Relaxed point defects in Bi2Ge2S5 (P-3m1)

Each is one defect in a periodic cell, named by the atoms that it adds and removes. Nearby atoms may have rearranged, and its site needn't be the most stable one. Unless it was free, the lattice is the bulk crystal's, which may come from another functional.

V in place of one Bi atom (Bi13Ge14S35V, charge +2), relaxed in HSE06:
63
Lattice="7.8503 6.7986 0 -1.9626 10.1978 0 0 0 15.6569" pbc="T T T"
S 1.813 3.161 0.04
S 7.701 6.757 0.048
S 4.057 6.957 0.043
S 2.044 9.99 0.092
S 5.775 10.163 0.087
S 3.768 13.793 0.147
Ge 3.95 9.058 1.359
Ge 0.114 2.088 1.474
Ge 6.02 5.679 1.513
Ge 0.25 8.913 1.474
Ge 5.899 12.194 1.566
Ge 2.166 12.683 1.58
Ge 1.903 5.596 1.737
S -0.029 4.551 2.992
S 1.864 7.72 3.022
S 4.076 11.552 3.02
S 3.77 4.473 3.099
S 6.194 7.735 3.246
S -0.402 11.213 3.26
S 5.789 15.102 3.308
V 7.726 6.872 4.54
Bi -0.019 6.875 4.948
Bi 1.866 10.194 4.94
Bi 1.88 3.29 4.97
Bi 3.989 6.765 5.015
Bi 5.885 10.158 4.998
Bi 3.965 13.668 4.969
S -0.216 9.248 6.141
S -0.082 1.874 6.157
S 6.208 5.88 6.166
S 1.977 5.712 6.365
S 3.831 9.084 6.384
S 1.901 12.417 6.367
S 5.847 12.395 6.402
S -0.012 4.536 9.198
S 3.974 4.641 9.243
S 5.837 7.937 9.276
S 1.938 8.006 9.278
S -0.094 11.273 9.268
S 3.847 11.361 9.264
S 5.83 14.758 9.261
Bi 1.931 3.434 10.655
Bi 0.02 6.802 10.701
Bi 3.93 6.821 10.725
Bi 7.845 6.795 10.704
Bi 1.966 10.221 10.743
Bi 5.887 10.236 10.688
Bi 3.92 13.639 10.702
S 0.111 2.385 12.591
S 1.857 5.584 12.583
S -0.058 8.964 12.628
S 3.964 9.265 12.613
S 5.744 5.618 12.717
S 5.904 12.443 12.659
S 1.907 12.567 12.729
Ge 0.144 4.471 13.95
Ge 4.123 11.248 14.025
Ge 0.037 11.555 14.047
Ge 4.022 4.493 14.087
Ge 6.147 14.728 14.113
Ge 5.84 7.744 14.222
Ge 1.971 7.985 14.181
S 0.144 7.02 15.599

V in place of one Bi atom (Bi13Ge14S35V, charge +1, atomic moments summing to 1.1 μB), relaxed in HSE06:
63
Lattice="7.8503 6.7986 0 -1.9626 10.1978 0 0 0 15.6569" pbc="T T T"
S 4.022 6.991 0.02
S 3.747 13.493 0.021
S 7.723 6.839 0.085
S 5.74 10.219 0.088
Ge 3.928 9.092 1.35
Ge 2.109 12.572 1.507
Ge 0.05 2.02 1.59
Ge 6.055 5.772 1.589
Ge 0.036 8.86 1.575
Ge 5.855 12.232 1.558
Ge 1.89 5.583 1.721
S 3.796 4.493 3.048
S -0.003 4.562 2.985
S 1.809 7.772 3.005
S 4.04 11.492 2.994
S 6.131 7.762 3.089
S -0.298 11.263 3.185
S 5.915 14.983 3.169
V 7.836 6.824 4.638
Bi 1.899 3.303 4.939
Bi 3.984 6.74 4.933
Bi 1.897 10.178 4.897
Bi 3.976 13.613 4.923
Bi 0.005 6.836 4.964
Bi 5.886 10.139 4.963
S 6.133 5.813 6.134
S -0.067 1.956 6.175
S -0.16 9.223 6.156
S 3.861 9.066 6.337
S 1.94 12.422 6.333
S 2.029 5.698 6.39
S 5.849 12.377 6.392
S -0.059 4.543 9.233
S 3.997 4.615 9.25
S 1.967 8.024 9.279
S 5.844 7.996 9.309
S -0.07 11.292 9.278
S 3.872 11.377 9.311
S 5.812 14.786 9.294
Bi 1.938 3.444 10.647
Bi -0.004 0.017 10.748
Bi 5.866 10.25 10.741
Bi 3.917 13.665 10.748
Bi 0.004 6.815 10.751
Bi 3.94 6.832 10.76
Bi 1.964 10.182 10.752
S 0.14 2.424 12.627
S 1.875 5.62 12.581
S -0.073 9.004 12.63
S 3.915 9.133 12.601
S 5.787 5.672 12.713
S 1.86 12.571 12.719
S 5.992 12.562 12.661
Ge 0.158 4.538 13.964
Ge 0.008 11.614 14.082
Ge 6.132 14.669 14.071
Ge 3.987 4.361 14.172
Ge 5.807 7.746 14.201
Ge 2.009 7.99 14.189
Ge 3.939 11.196 14.241
S 1.953 3.295 15.648
S 0.087 6.998 15.635
S 2.125 10.119 15.646

V in place of one Bi atom (Bi13Ge14S35V, atomic moments summing to 1.8 μB), relaxed in HSE06:
63
Lattice="7.8503 6.7986 0 -1.9626 10.1978 0 0 0 15.6569" pbc="T T T"
S 0.002 6.614 0.038
S 5.787 10.363 0.104
S 3.853 13.507 0.083
Ge 1.973 5.65 1.331
Ge 3.901 9.332 1.522
Ge 6.045 12.342 1.467
Ge 6.041 5.724 1.573
Ge 2.144 12.616 1.575
Ge -0.003 2.247 1.759
Ge 0.021 9.126 1.798
S -0.051 4.313 3.053
S 3.966 4.354 3.1
S 6.172 7.814 3.133
S 1.805 8.1 3.093
S 3.846 11.268 3.072
S 5.935 15.056 3.143
S -0.223 11.206 3.216
V 7.847 6.796 4.698
Bi 3.961 6.78 4.899
Bi 2.007 3.342 4.97
Bi -0.032 6.827 4.971
Bi 5.933 10.12 4.984
Bi 1.907 10.152 4.992
Bi 3.938 13.613 4.958
S 6.07 5.79 6.131
S 0.019 1.945 6.178
S -0.261 9.094 6.216
S 2.005 5.696 6.352
S 3.864 8.938 6.392
S 5.929 12.37 6.413
S 2.016 12.552 6.429
S 1.948 7.933 9.239
S 5.823 7.978 9.246
S 0.017 11.341 9.207
S 5.772 14.644 9.248
S -0.074 4.536 9.274
S 3.908 4.498 9.259
S 3.907 11.352 9.311
Bi 7.834 6.83 10.619
Bi 1.985 3.401 10.687
Bi -0.047 6.793 10.733
Bi 3.899 6.862 10.686
Bi 1.931 10.194 10.718
Bi 3.915 13.593 10.737
Bi 5.89 10.255 10.772
S 0.02 2.129 12.613
S 1.896 5.643 12.591
S 5.984 5.766 12.613
S 3.861 8.991 12.594
S -0.098 9.148 12.642
S 1.77 12.365 12.617
S 5.974 12.484 12.554
Ge -0.002 11.376 13.912
Ge 6.04 7.793 14.043
Ge 5.874 14.928 14.049
Ge 0.071 4.735 14.085
Ge 2.2 8.04 14.149
Ge 3.773 4.599 14.225
Ge 3.95 11.389 14.333
S 2.043 3.6 15.644
S 3.804 6.704 15.602
S 7.653 6.652 15.611
S 2.218 10.143 15.636

V in place of one Bi atom (Bi13Ge14S35V, charge -1, atomic moments summing to 2.6 μB), relaxed in HSE06:
63
Lattice="7.8503 6.7986 0 -1.9626 10.1978 0 0 0 15.6569" pbc="T T T"
S -0.011 6.633 0.004
S 5.792 10.349 0.081
S 3.917 13.465 0.074
Ge 1.952 5.657 1.329
Ge 5.972 12.366 1.435
Ge 3.905 9.318 1.511
Ge 6.08 5.734 1.635
Ge 2.185 12.598 1.604
Ge 0.022 2.228 1.796
Ge -0.004 9.137 1.821
S 3.845 11.29 3.003
S -0.032 4.307 3.051
S 3.992 4.367 3.068
S 6.156 7.82 3.105
S 1.81 8.097 3.083
S 5.935 15.002 3.107
S -0.186 11.211 3.214
V -1.961 10.186 4.798
Bi 3.972 6.763 4.917
Bi 1.966 3.343 4.995
Bi -0.002 6.836 4.979
Bi 1.908 10.134 5.011
Bi 5.971 10.13 5.005
Bi 3.927 13.629 4.99
S 5.993 5.744 6.23
S 0.015 2.076 6.286
S -0.173 9.057 6.289
S 2.005 5.698 6.364
S 3.892 8.937 6.395
S 5.939 12.392 6.423
S 2.007 12.524 6.448
S 1.948 7.922 9.229
S 5.824 7.985 9.244
S 0.002 11.333 9.191
S 5.759 14.641 9.234
S 3.907 4.497 9.253
S -0.078 4.551 9.272
S 3.907 11.348 9.303
Bi 7.82 6.829 10.611
Bi 1.985 3.397 10.674
Bi -0.062 6.788 10.712
Bi 3.895 6.861 10.679
Bi 1.924 10.191 10.704
Bi 3.91 13.589 10.738
Bi 5.879 10.253 10.772
S 5.955 12.49 12.517
S 0.005 2.115 12.591
S 1.908 5.623 12.576
S 5.981 5.769 12.599
S 3.861 8.986 12.563
S -0.108 9.178 12.623
S 1.768 12.365 12.585
Ge -0.011 11.342 13.882
Ge 0.079 4.727 14.121
Ge 6.038 7.777 14.055
Ge 5.877 14.916 14.065
Ge 3.724 4.629 14.193
Ge 2.191 8.058 14.172
Ge 3.976 11.379 14.318
S 2.005 3.647 15.605
S 3.774 6.729 15.57
S 2.222 10.142 15.605
S 5.723 16.852 15.584
